Relaxed structures from a DFT study of these cases:
- a 2-atom Ag cluster on TiN(111), with a full layer of NH in the places of the next N
- a single Ag adatom on TiN(111), with a full layer of NH in the places of the next N
- a 3-atom Ag cluster on TiN(111), with a full layer of NH in the places of the next N
- a 4-atom Ag cluster on TiN(111), with a full layer of NH in the places of the next N
- a 5-atom Ag cluster on TiN(111), with a full layer of NH in the places of the next N
- a 6-atom Ag cluster on TiN(111), with a full layer of NH in the places of the next N

They can include metastable forms and reference structures, such as a clean host or a free molecule. Learned potentials proposed many of the starting structures, and made any amorphous part.

A slab (Ag4H12N48O12Ti48), relaxed in r2SCAN+rVV10 with the first 48 atoms held:
124
Lattice="10.3475 0 0 -5.1737 8.9612 0 0 0 28.9" pbc="T T F"
O 1.725 0 2
O 6.898 0 2
O -0.862 1.494 2
O 4.311 1.494 2
O 1.725 2.987 2
O 6.898 2.987 2
O -0.862 4.481 2
O 4.311 4.481 2
O -3.449 5.974 2
O 1.725 5.974 2
O -0.862 7.468 2
O 4.311 7.468 2
Ti 3.449 0 2.95
Ti 8.623 0 2.95
Ti 0.862 1.494 2.95
Ti 6.036 1.494 2.95
Ti -1.725 2.987 2.95
Ti 3.449 2.987 2.95
Ti 0.862 4.481 2.95
Ti 6.036 4.481 2.95
Ti -1.725 5.974 2.95
Ti 3.449 5.974 2.95
Ti -4.312 7.468 2.95
Ti 0.862 7.468 2.95
N 0 0 4.17
N 5.174 0 4.17
N 2.587 1.494 4.17
N 7.761 1.494 4.17
N 0 2.987 4.17
N 5.174 2.987 4.17
N -2.587 4.481 4.17
N 2.587 4.481 4.17
N 0 5.974 4.17
N 5.174 5.974 4.17
N -2.587 7.468 4.17
N 2.587 7.468 4.17
Ti 1.725 0 5.389
Ti 6.898 0 5.389
Ti -0.862 1.494 5.389
Ti 4.311 1.494 5.389
Ti 1.725 2.987 5.389
Ti 6.898 2.987 5.389
Ti -0.862 4.481 5.389
Ti 4.311 4.481 5.389
Ti -3.449 5.974 5.389
Ti 1.725 5.974 5.389
Ti -0.862 7.468 5.389
Ti 4.311 7.468 5.389
N 3.447 0 6.606
N 8.624 0 6.605
N 0.862 1.493 6.606
N 6.035 1.494 6.604
N -1.724 2.987 6.605
N 3.448 2.986 6.607
N 0.863 4.48 6.606
N 6.036 4.481 6.605
N -1.725 5.975 6.606
N 3.45 5.973 6.607
N 0.863 7.467 6.606
N 6.035 7.467 6.607
Ti 5.172 0.002 7.816
Ti 2.584 1.491 7.826
Ti 7.761 1.491 7.816
Ti 0.003 2.989 7.821
Ti 5.172 2.988 7.82
Ti -2.587 4.484 7.82
Ti 2.586 4.479 7.824
Ti -0.002 5.97 7.82
Ti 5.173 5.971 7.826
Ti -2.588 7.467 7.824
Ti 2.59 7.468 7.817
Ti -5.174 8.96 7.823
N 6.899 0 9.039
N -0.859 1.49 9.04
N 4.309 1.494 9.046
N 1.725 2.988 9.05
N 6.895 2.99 9.036
N -0.861 4.484 9.044
N 4.31 4.48 9.048
N -3.449 5.975 9.05
N 1.723 5.969 9.042
N -0.866 7.465 9.042
N 4.313 7.468 9.049
N -3.448 8.96 9.048
Ti 3.45 0 10.283
Ti 0.86 1.495 10.288
Ti 6.033 1.491 10.274
Ti -1.724 2.986 10.252
Ti 3.452 2.991 10.291
Ti 0.858 4.477 10.295
Ti 6.038 4.479 10.29
Ti -1.726 5.967 10.292
Ti 3.45 5.975 10.279
Ti -4.309 7.47 10.291
Ti 0.86 7.468 10.268
Ti 3.447 8.96 10.288
N 5.172 0 11.329
N 2.586 1.493 11.349
N 7.757 1.494 11.314
N -0.006 2.986 11.344
N 7.762 4.472 11.345
N 0.002 5.978 11.35
N 5.174 5.972 11.348
N 2.585 7.465 11.333
N 10.344 0.005 11.358
N 5.181 2.984 11.354
N 2.587 4.485 11.352
N -2.584 7.469 11.353
H 7.776 1.613 12.333
H 0.016 0.037 12.381
H 2.599 1.486 12.365
H -0.074 2.945 12.364
H 5.218 2.98 12.377
H 7.766 4.4 12.365
H 2.571 4.513 12.367
H 0.014 6.007 12.37
H 5.164 5.973 12.364
H 2.499 7.434 12.357
H -2.543 7.469 12.369
H 0.04 8.923 12.354
Ag 8.429 0.043 14.156
Ag 6.172 1.416 14.405
Ag 8.527 2.74 14.42
Ag 0.898 7.678 14.379

A slab (Ag4H12N48O12Ti48), relaxed in r2SCAN+rVV10 with the first 48 atoms held:
124
Lattice="10.3475 0 0 -5.1737 8.9612 0 0 0 28.9" pbc="T T F"
O 1.725 0 2
O 6.898 0 2
O -0.862 1.494 2
O 4.311 1.494 2
O 1.725 2.987 2
O 6.898 2.987 2
O -0.862 4.481 2
O 4.311 4.481 2
O -3.449 5.974 2
O 1.725 5.974 2
O -0.862 7.468 2
O 4.311 7.468 2
Ti 3.449 0 2.95
Ti 8.623 0 2.95
Ti 0.862 1.494 2.95
Ti 6.036 1.494 2.95
Ti -1.725 2.987 2.95
Ti 3.449 2.987 2.95
Ti 0.862 4.481 2.95
Ti 6.036 4.481 2.95
Ti -1.725 5.974 2.95
Ti 3.449 5.974 2.95
Ti -4.312 7.468 2.95
Ti 0.862 7.468 2.95
N 0 0 4.17
N 5.174 0 4.17
N 2.587 1.494 4.17
N 7.761 1.494 4.17
N 0 2.987 4.17
N 5.174 2.987 4.17
N -2.587 4.481 4.17
N 2.587 4.481 4.17
N 0 5.974 4.17
N 5.174 5.974 4.17
N -2.587 7.468 4.17
N 2.587 7.468 4.17
Ti 1.725 0 5.389
Ti 6.898 0 5.389
Ti -0.862 1.494 5.389
Ti 4.311 1.494 5.389
Ti 1.725 2.987 5.389
Ti 6.898 2.987 5.389
Ti -0.862 4.481 5.389
Ti 4.311 4.481 5.389
Ti -3.449 5.974 5.389
Ti 1.725 5.974 5.389
Ti -0.862 7.468 5.389
Ti 4.311 7.468 5.389
N 3.452 0.001 6.603
N 8.622 0 6.609
N 0.863 1.493 6.607
N 6.039 1.493 6.607
N 3.449 2.988 6.604
N 8.623 2.984 6.607
N 0.861 4.479 6.605
N 6.035 4.482 6.601
N -1.724 5.974 6.602
N 3.446 5.976 6.606
N -4.313 7.471 6.604
N 0.863 7.467 6.607
Ti 5.174 0.001 7.827
Ti 10.342 0.003 7.83
Ti 2.595 1.492 7.82
Ti 7.765 1.487 7.835
Ti 0 2.984 7.833
Ti 5.176 2.994 7.814
Ti 2.582 4.479 7.819
Ti 7.755 4.483 7.813
Ti -0.003 5.969 7.818
Ti 5.172 5.973 7.816
Ti -2.581 7.471 7.81
Ti 2.586 7.471 7.833
N 1.73 0.002 9.035
N 4.309 1.491 9.044
N 1.727 2.989 9.046
N 6.896 2.99 9.037
N -0.86 4.483 9.042
N 4.312 4.479 9.041
N -3.448 5.972 9.031
N 1.724 5.971 9.045
N -0.864 7.468 9.043
N 9.481 1.489 9.063
N 4.302 7.478 9.052
N 1.734 8.96 9.06
Ti 6.035 7.45 10.238
Ti 8.623 0.008 10.336
Ti 0.86 1.506 10.269
Ti 6.016 1.482 10.252
Ti -1.712 3.001 10.262
Ti 3.448 2.98 10.273
Ti 0.873 4.492 10.296
Ti 6.038 4.471 10.283
Ti -1.725 5.972 10.267
Ti 3.467 5.972 10.274
Ti 0.861 7.473 10.272
Ti -1.74 8.947 10.3
N 2.583 1.49 11.349
N 0.006 2.997 11.343
N 5.179 2.982 11.347
N 2.593 4.483 11.348
N 7.758 4.48 11.343
N 0.001 5.976 11.347
N 5.181 5.97 11.328
N -2.598 7.462 11.339
N -0.008 8.959 11.342
N 7.746 1.522 11.395
N 2.581 7.45 11.368
N -5.144 8.96 11.369
H 7.411 1.942 12.264
H -4.733 8.797 12.293
H 5.182 0 12.358
H 2.586 1.49 12.365
H -0.02 2.976 12.358
H 5.148 3.025 12.362
H -2.619 4.545 12.365
H 2.627 4.479 12.363
H -0.051 5.99 12.362
H 5.265 6.01 12.351
H 2.49 7.226 12.358
H -2.662 7.379 12.359
Ag 8.696 0.295 13.215
Ag -3.372 5.896 14.348
Ag 5.064 7.605 14.708
Ag 8.398 0.275 15.785

A slab (Ag4H12N48O12Ti48), relaxed in r2SCAN+rVV10 with the first 48 atoms held:
124
Lattice="10.3475 0 0 -5.1737 8.9612 0 0 0 28.9" pbc="T T F"
O 1.725 0 2
O 6.898 0 2
O -0.862 1.494 2
O 4.311 1.494 2
O 1.725 2.987 2
O 6.898 2.987 2
O -0.862 4.481 2
O 4.311 4.481 2
O -3.449 5.974 2
O 1.725 5.974 2
O -0.862 7.468 2
O 4.311 7.468 2
Ti 3.449 0 2.95
Ti 8.623 0 2.95
Ti 0.862 1.494 2.95
Ti 6.036 1.494 2.95
Ti -1.725 2.987 2.95
Ti 3.449 2.987 2.95
Ti 0.862 4.481 2.95
Ti 6.036 4.481 2.95
Ti -1.725 5.974 2.95
Ti 3.449 5.974 2.95
Ti -4.312 7.468 2.95
Ti 0.862 7.468 2.95
N 0 0 4.17
N 5.174 0 4.17
N 2.587 1.494 4.17
N 7.761 1.494 4.17
N 0 2.987 4.17
N 5.174 2.987 4.17
N -2.587 4.481 4.17
N 2.587 4.481 4.17
N 0 5.974 4.17
N 5.174 5.974 4.17
N -2.587 7.468 4.17
N 2.587 7.468 4.17
Ti 1.725 0 5.389
Ti 6.898 0 5.389
Ti -0.862 1.494 5.389
Ti 4.311 1.494 5.389
Ti 1.725 2.987 5.389
Ti 6.898 2.987 5.389
Ti -0.862 4.481 5.389
Ti 4.311 4.481 5.389
Ti -3.449 5.974 5.389
Ti 1.725 5.974 5.389
Ti -0.862 7.468 5.389
Ti 4.311 7.468 5.389
N 8.62 0.002 6.605
N 0.862 1.494 6.603
N 6.035 1.496 6.608
N -1.725 2.988 6.609
N 3.452 2.989 6.608
N 0.865 4.481 6.606
N 6.036 4.48 6.61
N -1.725 5.971 6.607
N 3.45 5.975 6.608
N 0.862 7.468 6.605
N 6.034 7.465 6.605
N -1.725 8.96 6.602
Ti 10.342 0.003 7.812
Ti 2.587 1.489 7.813
Ti 7.759 1.494 7.83
Ti 0.006 2.987 7.818
Ti 5.177 2.993 7.836
Ti 2.591 4.482 7.832
Ti 7.758 4.478 7.834
Ti 0.003 5.971 7.819
Ti 5.174 5.969 7.83
Ti -2.586 7.465 7.818
Ti 2.583 7.474 7.82
Ti -0.006 8.959 7.815
N 1.726 0.003 9.032
N -0.862 1.492 9.045
N 4.311 1.491 9.038
N 1.722 2.988 9.043
N -0.859 4.482 9.045
N 1.722 5.975 9.047
N -0.86 7.469 9.042
N 4.307 7.472 9.037
N 1.728 8.96 9.046
N 6.895 2.995 9.062
N 4.318 4.48 9.063
N 6.894 5.961 9.054
Ti -4.296 7.475 10.242
Ti 3.454 0.007 10.28
Ti 0.864 1.494 10.269
Ti 6.054 1.484 10.259
Ti 3.432 2.991 10.263
Ti 8.622 2.983 10.272
Ti 0.85 4.485 10.296
Ti 6.032 4.479 10.333
Ti -1.73 5.993 10.273
Ti 3.442 5.967 10.27
Ti 0.868 7.473 10.275
Ti 3.469 8.956 10.301
N 5.175 0.007 11.348
N 2.589 1.493 11.344
N 7.768 1.488 11.344
N -0.002 2.987 11.348
N 2.576 4.481 11.344
N -0.005 5.979 11.349
N -2.586 7.477 11.328
N -5.162 8.955 11.341
N 5.157 2.959 11.396
N -2.566 4.485 11.37
N 5.16 6.001 11.369
N 2.592 7.466 11.35
H 4.926 2.487 12.273
H 5.081 6.41 12.304
H 2.543 1.424 12.365
H 7.756 1.507 12.359
H 0.018 2.936 12.362
H -2.288 4.526 12.35
H 2.61 4.47 12.359
H -0.015 6.01 12.364
H -2.66 7.534 12.352
H 2.587 7.47 12.366
H -5.058 8.941 12.361
H -0.031 8.921 12.363
Ag 5.824 4.382 13.209
Ag 1.796 0.129 14.353
Ag 6.462 6.571 14.679
Ag 5.968 4.178 15.785

A slab (Ag4H12N48O12Ti48, net moment 0.3 μB), relaxed in r2SCAN+rVV10 with the first 48 atoms held:
124
Lattice="10.3475 0 0 -5.1737 8.9612 0 0 0 28.9" pbc="T T F"
O 1.725 0 2
O 6.898 0 2
O -0.862 1.494 2
O 4.311 1.494 2
O 1.725 2.987 2
O 6.898 2.987 2
O -0.862 4.481 2
O 4.311 4.481 2
O -3.449 5.974 2
O 1.725 5.974 2
O -0.862 7.468 2
O 4.311 7.468 2
Ti 3.449 0 2.95
Ti 8.623 0 2.95
Ti 0.862 1.494 2.95
Ti 6.036 1.494 2.95
Ti -1.725 2.987 2.95
Ti 3.449 2.987 2.95
Ti 0.862 4.481 2.95
Ti 6.036 4.481 2.95
Ti -1.725 5.974 2.95
Ti 3.449 5.974 2.95
Ti -4.312 7.468 2.95
Ti 0.862 7.468 2.95
N 0 0 4.17
N 5.174 0 4.17
N 2.587 1.494 4.17
N 7.761 1.494 4.17
N 0 2.987 4.17
N 5.174 2.987 4.17
N -2.587 4.481 4.17
N 2.587 4.481 4.17
N 0 5.974 4.17
N 5.174 5.974 4.17
N -2.587 7.468 4.17
N 2.587 7.468 4.17
Ti 1.725 0 5.389
Ti 6.898 0 5.389
Ti -0.862 1.494 5.389
Ti 4.311 1.494 5.389
Ti 1.725 2.987 5.389
Ti 6.898 2.987 5.389
Ti -0.862 4.481 5.389
Ti 4.311 4.481 5.389
Ti -3.449 5.974 5.389
Ti 1.725 5.974 5.389
Ti -0.862 7.468 5.389
Ti 4.311 7.468 5.389
N 3.449 0 6.606
N 8.622 0 6.604
N 0.863 1.494 6.605
N 6.035 1.492 6.607
N -1.725 2.987 6.606
N 3.45 2.987 6.606
N 0.862 4.481 6.606
N 6.037 4.479 6.607
N -1.725 5.973 6.607
N 3.449 5.974 6.606
N -4.311 7.467 6.604
N 0.861 7.468 6.607
Ti 2.59 1.495 7.82
Ti 7.76 1.493 7.822
Ti 0 2.991 7.82
Ti 5.174 2.986 7.824
Ti 2.585 4.477 7.821
Ti 7.76 4.477 7.825
Ti -0.001 5.973 7.824
Ti 5.177 5.973 7.818
Ti -2.586 7.467 7.821
Ti 2.585 7.47 7.818
Ti -0.003 8.959 7.826
Ti 5.172 8.959 7.816
N 6.897 0.001 9.048
N 4.312 1.494 9.05
N 9.481 1.495 9.038
N 1.726 2.99 9.044
N 6.897 2.988 9.048
N -0.862 4.481 9.049
N 4.311 4.476 9.044
N -3.448 5.973 9.047
N 1.721 5.971 9.043
N -0.862 7.467 9.049
N 4.311 7.468 9.039
N -3.445 8.959 9.037
Ti 3.447 0.001 10.292
Ti 0.862 1.494 10.253
Ti 6.039 1.495 10.289
Ti -1.723 2.986 10.288
Ti 3.445 2.983 10.293
Ti 0.861 4.475 10.295
Ti 6.035 4.482 10.286
Ti -1.725 5.978 10.289
Ti 3.449 5.974 10.27
Ti 0.864 7.468 10.282
Ti 6.034 7.466 10.278
Ti 3.449 8.959 10.283
N 5.173 -0.001 11.35
N 2.58 1.492 11.345
N 0.001 2.982 11.344
N -2.587 4.48 11.349
N 5.174 5.974 11.333
N 2.586 7.466 11.332
N -5.174 8.96 11.314
N 7.767 1.492 11.356
N 5.175 2.989 11.352
N 2.588 4.484 11.35
N 0.001 5.976 11.351
N -2.593 7.472 11.355
H 0.065 0.085 12.334
H 2.513 1.459 12.365
H 7.797 1.515 12.38
H 0.001 2.903 12.364
H 5.163 3.008 12.367
H 2.606 4.51 12.37
H 7.754 4.485 12.365
H 0.027 5.974 12.367
H 5.119 5.992 12.358
H 2.619 7.405 12.358
H -2.606 7.499 12.378
H 0.019 8.953 12.366
Ag 3.571 8.904 14.242
Ag 0.704 1.354 14.405
Ag 3.582 6.203 14.409
Ag 5.889 7.612 14.352

A slab (Ag4H12N48O12Ti48), relaxed in RPBE with the first 48 atoms held:
124
Lattice="10.3475 0 0 -5.1737 8.9612 0 0 0 28.9" pbc="T T F"
O 1.725 0 2
O 6.898 0 2
O -0.862 1.494 2
O 4.311 1.494 2
O 1.725 2.987 2
O 6.898 2.987 2
O -0.862 4.481 2
O 4.311 4.481 2
O -3.449 5.974 2
O 1.725 5.974 2
O -0.862 7.468 2
O 4.311 7.468 2
Ti 3.449 0 2.95
Ti 8.623 0 2.95
Ti 0.862 1.494 2.95
Ti 6.036 1.494 2.95
Ti -1.725 2.987 2.95
Ti 3.449 2.987 2.95
Ti 0.862 4.481 2.95
Ti 6.036 4.481 2.95
Ti -1.725 5.974 2.95
Ti 3.449 5.974 2.95
Ti -4.312 7.468 2.95
Ti 0.862 7.468 2.95
N 0 0 4.17
N 5.174 0 4.17
N 2.587 1.494 4.17
N 7.761 1.494 4.17
N 0 2.987 4.17
N 5.174 2.987 4.17
N -2.587 4.481 4.17
N 2.587 4.481 4.17
N 0 5.974 4.17
N 5.174 5.974 4.17
N -2.587 7.468 4.17
N 2.587 7.468 4.17
Ti 1.725 0 5.389
Ti 6.898 0 5.389
Ti -0.862 1.494 5.389
Ti 4.311 1.494 5.389
Ti 1.725 2.987 5.389
Ti 6.898 2.987 5.389
Ti -0.862 4.481 5.389
Ti 4.311 4.481 5.389
Ti -3.449 5.974 5.389
Ti 1.725 5.974 5.389
Ti -0.862 7.468 5.389
Ti 4.311 7.468 5.389
N 3.449 0 6.638
N 8.623 0 6.64
N 0.862 1.494 6.638
N 6.036 1.494 6.639
N -1.725 2.987 6.64
N 3.45 2.988 6.638
N 0.862 4.481 6.639
N 6.036 4.481 6.64
N -1.725 5.974 6.639
N 3.449 5.974 6.64
N -4.312 7.467 6.639
N 0.863 7.468 6.639
Ti -0.001 0.001 7.878
Ti 5.173 0.001 7.878
Ti 2.587 1.493 7.875
Ti 7.76 1.494 7.883
Ti 0 2.986 7.879
Ti 5.174 2.988 7.879
Ti -2.586 4.481 7.881
Ti 2.588 4.48 7.879
Ti 0.001 5.973 7.879
Ti 5.174 5.976 7.883
Ti -2.587 7.468 7.878
Ti 2.586 7.468 7.881
N 1.725 0 9.119
N 6.899 0 9.122
N -0.863 1.494 9.122
N 4.312 1.494 9.119
N 1.724 2.988 9.118
N 6.899 2.987 9.124
N -0.863 4.481 9.122
N 4.311 4.481 9.122
N -3.449 5.974 9.121
N 1.725 5.975 9.122
N -0.863 7.468 9.119
N 4.311 7.468 9.124
Ti 3.446 0.005 10.37
Ti 0.865 1.495 10.365
Ti 6.036 1.491 10.38
Ti -1.72 2.988 10.382
Ti 3.446 2.985 10.367
Ti 0.86 4.485 10.378
Ti 6.035 4.475 10.379
Ti -1.728 5.98 10.375
Ti 3.447 5.97 10.382
Ti -4.31 7.467 10.379
Ti 0.859 7.473 10.375
Ti 3.455 8.959 10.38
N 5.174 0.001 11.468
N 2.586 1.494 11.463
N 7.762 1.493 11.47
N 0.001 2.989 11.468
N 5.174 2.985 11.468
N -2.587 4.481 11.469
N 2.585 4.48 11.468
N -0.002 5.978 11.466
N 5.174 5.972 11.47
N -2.588 7.468 11.468
N 2.587 7.468 11.469
N -5.171 8.96 11.469
H 0.028 0.022 12.49
H 2.577 1.505 12.485
H 7.761 1.489 12.491
H 0.035 2.973 12.489
H 5.142 2.977 12.489
H 2.581 4.443 12.489
H -2.579 4.496 12.489
H -0.014 5.997 12.488
H 5.179 5.974 12.491
H -2.557 7.485 12.491
H 2.571 7.468 12.489
H -0.031 8.943 12.49
Ag -3.282 8.956 15.398
Ag 4.232 1.324 15.519
Ag 1.855 2.78 15.479
Ag -0.908 7.499 15.453

A slab (Ag4H12N48O12Ti48), relaxed in PBEsol with the first 48 atoms held:
124
Lattice="10.3475 0 0 -5.1737 8.9612 0 0 0 28.9" pbc="T T F"
O 1.725 0 2
O 6.898 0 2
O -0.862 1.494 2
O 4.311 1.494 2
O 1.725 2.987 2
O 6.898 2.987 2
O -0.862 4.481 2
O 4.311 4.481 2
O -3.449 5.974 2
O 1.725 5.974 2
O -0.862 7.468 2
O 4.311 7.468 2
Ti 3.449 0 2.95
Ti 8.623 0 2.95
Ti 0.862 1.494 2.95
Ti 6.036 1.494 2.95
Ti -1.725 2.987 2.95
Ti 3.449 2.987 2.95
Ti 0.862 4.481 2.95
Ti 6.036 4.481 2.95
Ti -1.725 5.974 2.95
Ti 3.449 5.974 2.95
Ti -4.312 7.468 2.95
Ti 0.862 7.468 2.95
N 0 0 4.17
N 5.174 0 4.17
N 2.587 1.494 4.17
N 7.761 1.494 4.17
N 0 2.987 4.17
N 5.174 2.987 4.17
N -2.587 4.481 4.17
N 2.587 4.481 4.17
N 0 5.974 4.17
N 5.174 5.974 4.17
N -2.587 7.468 4.17
N 2.587 7.468 4.17
Ti 1.725 0 5.389
Ti 6.898 0 5.389
Ti -0.862 1.494 5.389
Ti 4.311 1.494 5.389
Ti 1.725 2.987 5.389
Ti 6.898 2.987 5.389
Ti -0.862 4.481 5.389
Ti 4.311 4.481 5.389
Ti -3.449 5.974 5.389
Ti 1.725 5.974 5.389
Ti -0.862 7.468 5.389
Ti 4.311 7.468 5.389
N 3.45 0 6.59
N 8.621 0 6.593
N 0.861 1.493 6.59
N 6.036 1.494 6.592
N -1.726 2.987 6.592
N 3.45 2.988 6.59
N 0.862 4.481 6.592
N 6.037 4.482 6.593
N -1.724 5.974 6.592
N 3.45 5.976 6.593
N -4.312 7.468 6.592
N 0.862 7.467 6.592
Ti 5.174 0 7.797
Ti 10.343 0 7.797
Ti 2.587 1.494 7.792
Ti 7.759 1.495 7.803
Ti -0.002 2.988 7.797
Ti 5.176 2.991 7.797
Ti -2.587 4.48 7.801
Ti 2.587 4.483 7.797
Ti 0.001 5.972 7.8
Ti 5.173 5.977 7.803
Ti -2.587 7.467 7.797
Ti 2.587 7.468 7.801
N 6.901 0 9.013
N 4.315 1.494 9.005
N 9.483 1.495 9.012
N 1.721 2.993 9.004
N 6.901 2.987 9.017
N -0.863 4.482 9.015
N 4.312 4.484 9.012
N 1.724 5.976 9.015
N 6.896 5.972 9.013
N -0.861 7.467 9.007
N 4.31 7.466 9.017
N -3.451 8.959 9.006
Ti 3.447 0.004 10.232
Ti 0.865 1.494 10.219
Ti 6.033 1.492 10.242
Ti -1.719 2.987 10.246
Ti 3.448 2.986 10.218
Ti 0.862 4.482 10.244
Ti 6.036 4.475 10.243
Ti -1.728 5.981 10.236
Ti 3.446 5.97 10.246
Ti -4.309 7.47 10.242
Ti 0.857 7.475 10.237
Ti 3.455 8.959 10.243
N 0.007 0 11.305
N 5.172 0.002 11.297
N 2.587 1.495 11.274
N 7.763 1.492 11.304
N 0.007 2.985 11.303
N 5.17 2.981 11.305
N -2.586 4.482 11.304
N 2.585 4.474 11.303
N -0.004 5.981 11.302
N 5.174 5.971 11.304
N -2.588 7.47 11.296
N 2.586 7.468 11.304
H 0.057 0.053 12.338
H 7.747 1.488 12.328
H 2.552 1.57 12.312
H 0.088 2.938 12.331
H 5.097 2.96 12.336
H 2.585 4.38 12.331
H -2.575 4.507 12.328
H -0.027 6.02 12.331
H 5.185 5.982 12.328
H -2.522 7.517 12.337
H 2.557 7.471 12.328
H -0.079 8.935 12.337
Ag 1.871 0.081 14.257
Ag 4.165 1.397 14.329
Ag 1.86 2.759 14.407
Ag -0.998 7.685 14.392

A slab (Ag4H12N48O12Ti48), relaxed in RPBE with the first 48 atoms held:
124
Lattice="10.3475 0 0 -5.1737 8.9612 0 0 0 28.9" pbc="T T F"
O 1.725 0 2
O 6.898 0 2
O -0.862 1.494 2
O 4.311 1.494 2
O 1.725 2.987 2
O 6.898 2.987 2
O -0.862 4.481 2
O 4.311 4.481 2
O -3.449 5.974 2
O 1.725 5.974 2
O -0.862 7.468 2
O 4.311 7.468 2
Ti 3.449 0 2.95
Ti 8.623 0 2.95
Ti 0.862 1.494 2.95
Ti 6.036 1.494 2.95
Ti -1.725 2.987 2.95
Ti 3.449 2.987 2.95
Ti 0.862 4.481 2.95
Ti 6.036 4.481 2.95
Ti -1.725 5.974 2.95
Ti 3.449 5.974 2.95
Ti -4.312 7.468 2.95
Ti 0.862 7.468 2.95
N 0 0 4.17
N 5.174 0 4.17
N 2.587 1.494 4.17
N 7.761 1.494 4.17
N 0 2.987 4.17
N 5.174 2.987 4.17
N -2.587 4.481 4.17
N 2.587 4.481 4.17
N 0 5.974 4.17
N 5.174 5.974 4.17
N -2.587 7.468 4.17
N 2.587 7.468 4.17
Ti 1.725 0 5.389
Ti 6.898 0 5.389
Ti -0.862 1.494 5.389
Ti 4.311 1.494 5.389
Ti 1.725 2.987 5.389
Ti 6.898 2.987 5.389
Ti -0.862 4.481 5.389
Ti 4.311 4.481 5.389
Ti -3.449 5.974 5.389
Ti 1.725 5.974 5.389
Ti -0.862 7.468 5.389
Ti 4.311 7.468 5.389
N 3.451 0.001 6.636
N 8.622 0.001 6.643
N 0.862 1.492 6.642
N 6.039 1.493 6.641
N 3.449 2.987 6.638
N 8.623 2.985 6.642
N 0.862 4.479 6.638
N 6.035 4.482 6.634
N -1.724 5.974 6.636
N 3.447 5.977 6.641
N -4.314 7.471 6.639
N 0.864 7.468 6.642
Ti 5.173 0.001 7.883
Ti 10.341 0.001 7.892
Ti 2.594 1.491 7.878
Ti 7.765 1.488 7.897
Ti 0 2.985 7.889
Ti 5.176 2.995 7.872
Ti 2.583 4.481 7.876
Ti 7.755 4.483 7.872
Ti -0.002 5.969 7.875
Ti 5.173 5.973 7.875
Ti -2.583 7.471 7.869
Ti 2.588 7.473 7.894
N 1.728 0.001 9.113
N 4.31 1.492 9.117
N 9.48 1.486 9.144
N 1.726 2.989 9.119
N 6.897 2.989 9.114
N -0.861 4.482 9.117
N 4.313 4.48 9.117
N 1.725 5.972 9.119
N 6.898 5.972 9.109
N -0.864 7.468 9.117
N 4.302 7.48 9.135
N 1.737 8.96 9.139
Ti 6.014 1.482 10.346
Ti 6.036 7.449 10.334
Ti 0.86 1.506 10.363
Ti -1.712 3.003 10.358
Ti 3.448 2.98 10.364
Ti 0.873 4.492 10.385
Ti 6.039 4.468 10.376
Ti -1.724 5.971 10.358
Ti 3.469 5.97 10.366
Ti 0.858 7.472 10.361
Ti -1.741 8.947 10.39
Ti 8.624 0.011 10.474
N 0.026 0 11.499
N 2.583 1.49 11.47
N 7.749 1.516 11.521
N 0.009 3.002 11.462
N 5.177 2.978 11.467
N 2.593 4.482 11.468
N 7.761 4.478 11.467
N 0.003 5.977 11.466
N 5.182 5.966 11.457
N 2.58 7.449 11.491
N -2.595 7.462 11.464
N -0.011 8.958 11.461
H 7.429 1.916 12.409
H -4.77 8.823 12.442
H 2.592 1.497 12.49
H -0.009 2.988 12.483
H 5.139 3.01 12.487
H 2.617 4.472 12.488
H -2.605 4.552 12.487
H -0.042 5.987 12.486
H 5.233 5.999 12.48
H 2.484 7.244 12.488
H -2.627 7.396 12.486
H -0.002 8.959 12.482
Ag 8.698 0.335 13.585
Ag -3.297 6.036 15.307
Ag 5.077 7.813 15.396
Ag 8.262 0.63 16.194
